Relaxed structures: Fm-3m CaSe(100) on Fm-3m SrS(100)

1 cell of CaSe(100) on 1 of SrS(100), with [01-1] along [011]; the film is strained by +1.8% and +1.8% in the plane and −0.4% along its normal. The learned potential PET-MAD placed the film on the substrate, for up to three pairs of terminations. DFT then relaxed up to 6 Å on each side of the interface, with the rest of the substrate held and the rest of the film rigid, and the same atoms of each slab alone.

The interface (7 Ca, 6 S, 7 Se and 6 Sr atoms), relaxed in r2SCAN+rVV10:
26
Lattice="4.2603 0 0 0 4.2603 0 0 0 50.4" pbc="T T F"
S 0.004 0.003 7.356
Sr 2.134 2.133 7.402
Sr 0.005 0.004 10.344
S 2.133 2.134 10.359
S 0 0 13.366
Sr 2.13 2.13 13.366
Sr 0 0 16.378
S 2.13 2.13 16.378
Sr 2.126 2.126 19.391
S 4.254 4.259 19.379
S 2.118 2.126 22.423
Sr 4.251 4.254 22.368
Ca 2.118 2.125 25.332
Se 4.247 4.256 25.397
Se 2.114 2.127 28.292
Ca 4.247 4.255 28.315
Ca 2.114 2.127 31.239
Se 4.244 4.257 31.239
Se 2.114 2.127 34.187
Ca 4.244 4.257 34.187
Ca 2.114 2.127 37.135
Se 4.244 4.257 37.135
Se 2.111 2.126 40.056
Ca 4.245 4.257 40.099
Ca 2.115 2.126 42.934
Se 4.244 4.256 43.044

The strained slab of Fm-3m CaSe(100) alone (7 Ca and 7 Se atoms), relaxed in r2SCAN+rVV10:
14
Lattice="4.2603 0 0 0 4.2603 0 0 0 30.72" pbc="T T F"
Se 4.242 4.256 6.501
Ca 2.114 2.126 6.612
Ca 4.243 4.255 9.449
Se 2.112 2.126 9.491
Ca 2.114 2.127 12.414
Se 4.244 4.257 12.414
Se 2.114 2.127 15.362
Ca 4.244 4.257 15.362
Ca 2.114 2.127 18.309
Se 4.244 4.257 18.309
Se 2.111 2.126 21.231
Ca 4.245 4.257 21.273
Ca 2.115 2.126 24.109
Se 4.244 4.256 24.219
